Relaxed point defects in AgAlSSe (Pna21)

Each is one defect in a periodic cell, named by the atoms that it adds and removes. Nearby atoms may have rearranged, and its site needn't be the most stable one. Unless it was free, the lattice is the bulk crystal's, which may come from another functional.

Mg in place of one Al atom (Ag16Al15MgS16Se16, charge +1), loosely relaxed in r2SCAN+rVV10:
64
Lattice="-6.8063 -8.1424 6.5394 6.8063 -8.1424 6.5394 -6.8063 8.1424 6.5394" pbc="T T T"
Se 0.654 -2.93 2.646
Se -2.696 -1.069 2.608
Al -0.444 -0.953 3.422
S -3.726 -3.329 5.461
Se -3.656 -7.113 5.715
S -0.392 -0.928 5.681
Se 2.638 -7.215 5.824
Se -4.096 1.084 5.823
Se -0.463 -5.023 5.924
Al 0.372 -7.171 6.514
Al 3.746 -5.276 6.508
Al -2.774 -5.087 6.494
Ag -2.816 -1.193 6.468
Al -6.385 1.001 6.512
Al -2.955 3.061 6.516
Ag -5.708 -2.469 6.576
Ag -6.03 4.913 6.638
Ag 1.01 -2.801 6.695
Mg -5.777 -7.316 6.902
S -3.077 -4.917 8.734
S 3.661 -4.931 8.738
S 0.321 -7.295 8.775
S -6.544 0.864 8.762
S -3.077 3.183 8.776
Se 0.707 -11.055 9.113
Se -2.747 -9.27 9.137
S -6.44 -7.222 9.131
Se -6.173 -2.999 9.054
Se -2.832 -1.049 9.089
Se 0.567 -2.854 9.327
Ag 2.652 -7.025 9.749
Ag -0.752 -5.207 9.662
Ag -7.677 -5.128 9.75
Al -0.563 -0.794 9.734
Al -3.851 -11.264 9.8
Al 3 -11.217 9.765
Al -0.47 -9.112 9.812
Ag -4.013 -7 9.798
Al -3.875 -3.089 9.758
Al -7.294 -1.005 9.766
Ag -4.244 1.177 9.76
Ag -7.503 2.938 9.862
S -3.588 -11.494 12.039
S -3.759 -3.242 12.017
S -7.151 -0.888 12.014
S -0.704 -0.12 11.99
Se -0.812 -14.055 12.127
S -0.44 -8.977 12.071
S -10.602 -3.24 12.062
Se -0.702 -5.183 12.287
Se -4.064 -7.069 12.411
Se -7.483 -5.139 12.37
Al -6.369 -7.144 13.028
Ag -6.067 -2.926 13.038
Ag -2.777 -9.331 13.051
Al -2.958 -5.07 13.055
Ag -9.395 -1.296 13.096
Ag -2.712 -1.269 13.093
S -6.433 -7.185 15.287
S -2.982 -4.894 15.299
Se -2.774 -9.26 15.645
Ag -4.108 -6.964 16.228
Ag -7.48 -5.026 16.161
Al -3.902 -11.214 16.338

Mg in place of one Al atom (Ag40Al39MgS40Se40, charge -1), relaxed in r2SCAN+rVV10:
160
Lattice="0 16.2849 0 6.8063 8.1424 -13.0788 -13.6127 8.1424 -6.5394" pbc="T T T"
S -3.018 19.522 -17.386
S -6.438 25.278 -17.372
S -3.037 27.662 -17.37
S -6.437 17.145 -17.203
Se -2.746 15.194 -17.04
Se -6.151 21.445 -17.033
Se -2.749 23.345 -17.032
Se -6.157 29.61 -17.016
Al -3.871 13.209 -16.361
Al -0.464 15.299 -16.369
Ag -4.088 17.453 -16.379
Ag -7.564 19.212 -16.362
Ag -0.717 19.181 -16.383
Al -3.857 21.336 -16.374
Al -7.254 23.44 -16.366
Al -0.458 23.442 -16.358
Ag -4.111 25.594 -16.386
Ag -0.714 27.337 -16.385
Ag -7.502 27.361 -16.398
Al -7.256 15.331 -16.284
S -3.765 13.054 -14.098
S 2.944 13.1 -14.1
S -0.381 15.47 -14.109
S -3.76 21.193 -14.108
S 3.015 21.192 -14.103
S -7.171 23.596 -14.105
S -0.362 23.602 -14.099
S -7.199 15.415 -14.015
Se -0.656 11.129 -13.771
Se 2.758 17.371 -13.765
Se -0.653 19.275 -13.767
Se -4.053 25.515 -13.77
Se 2.767 25.548 -13.756
Se -7.458 27.411 -13.776
Se -4.053 17.366 -13.747
Se -7.452 19.277 -13.736
Al -2.94 11.225 -13.094
Al 3.878 11.295 -13.118
Ag -6.079 13.357 -13.095
Ag 0.647 13.398 -13.093
Ag -9.541 15.121 -13.087
Ag -2.691 15.115 -13.108
Ag 4.124 15.112 -13.118
Al -6.349 17.269 -13.075
Al 0.466 17.284 -13.094
Al -9.741 19.376 -13.078
Al -2.944 19.362 -13.089
Al 3.867 19.375 -13.095
Ag -6.082 21.536 -13.121
Ag 0.702 21.532 -13.108
Ag -9.492 23.264 -13.111
Ag -2.686 23.259 -13.12
Ag 4.113 23.265 -13.104
Al -6.344 25.422 -13.093
Al 0.484 25.431 -13.095
Al -9.749 27.512 -13.088
S 0.375 8.987 -10.834
S -9.831 11.379 -10.835
S -3.03 11.377 -10.836
S 3.746 11.393 -10.844
S -6.434 17.129 -10.81
S 0.372 17.131 -10.834
S -9.837 19.508 -10.819
S -3.022 19.525 -10.828
S 3.77 19.519 -10.833
S -6.429 25.266 -10.834
Se 4.066 7.056 -10.482
Se -6.154 13.299 -10.482
Se 0.646 13.309 -10.484
Se -9.561 15.201 -10.477
Se -2.754 15.201 -10.496
Se 4.062 15.206 -10.499
Se -6.148 21.444 -10.505
Se 0.655 21.443 -10.495
Se -9.558 23.334 -10.504
Se -2.746 23.345 -10.504
Ag 2.712 9.31 -9.852
Ag -4.104 9.312 -9.842
Ag -7.517 11.037 -9.83
Ag -0.706 11.049 -9.845
Al -10.67 13.198 -9.807
Al -3.861 13.203 -9.824
Al 2.947 13.21 -9.823
Al -7.267 15.298 -9.811
Al -0.463 15.305 -9.823
Ag -10.924 17.452 -9.831
Ag -4.102 17.46 -9.845
Ag 2.698 17.456 -9.837
Ag -7.514 19.197 -9.834
Ag -0.702 19.191 -9.83
Al -10.677 21.342 -9.821
Al -3.86 21.352 -9.825
Al 2.952 21.357 -9.823
Al -7.269 23.437 -9.826
Al -0.453 23.443 -9.828
Ag -10.938 25.611 -9.829
S -0.357 7.306 -7.57
S -10.555 13.048 -7.556
S -3.752 13.049 -7.571
S 3.045 13.059 -7.565
S -7.174 15.451 -7.552
S -0.368 15.452 -7.57
S -10.561 21.203 -7.561
S -3.759 21.196 -7.569
S 3.029 21.193 -7.562
S -7.118 23.586 -7.575
Se -10.727 9.218 -7.252
Se -4.027 9.225 -7.229
Se 2.756 9.243 -7.232
Se -0.645 11.123 -7.234
Se -7.386 11.167 -7.22
Se -10.857 17.374 -7.218
Se -4.052 17.375 -7.234
Se 2.75 17.373 -7.225
Se -7.452 19.271 -7.221
Se -0.65 19.263 -7.219
Ag 0.707 5.238 -6.572
Ag -2.678 6.969 -6.576
Al -6.326 9.145 -6.563
Al 0.47 9.133 -6.553
Al -9.7 11.196 -6.579
Ag -12.898 13.384 -6.578
Ag -6.062 13.413 -6.558
Ag 0.713 13.384 -6.605
Ag -9.503 15.113 -6.568
Ag -2.691 15.116 -6.592
Al -13.155 17.281 -6.555
Al -9.748 19.374 -6.551
Ag -12.88 21.535 -6.56
Ag -6.082 21.516 -6.573
Ag -9.453 23.27 -6.583
Mg -13.145 9.129 -6.523
Al -2.931 11.223 -6.549
Al -6.34 17.278 -6.547
Al 0.46 17.266 -6.529
Al -2.942 19.368 -6.546
S -6.43 8.983 -4.301
S 0.371 8.982 -4.296
S -3.031 11.377 -4.292
S -6.434 17.128 -4.289
S 0.357 17.088 -4.287
S -3.052 19.526 -4.294
Se 0.657 5.15 -3.964
Se -6.163 5.161 -3.967
Se -2.743 7.057 -3.963
Se 0.662 13.272 -4.007
Se -2.779 15.191 -3.996
Se -6.165 13.298 -3.949
Ag -0.732 2.867 -3.292
Al -3.874 5.073 -3.277
Al -0.449 7.146 -3.285
Ag -4.109 9.314 -3.302
Ag -0.704 11.044 -3.292
Al -3.871 13.208 -3.282
Al -0.487 15.241 -3.277
Ag -4.108 17.454 -3.282
S -0.419 15.337 -1.076
S -0.362 7.313 -1.028
Se -0.695 3.096 -0.715
Se -0.646 11.136 -0.681
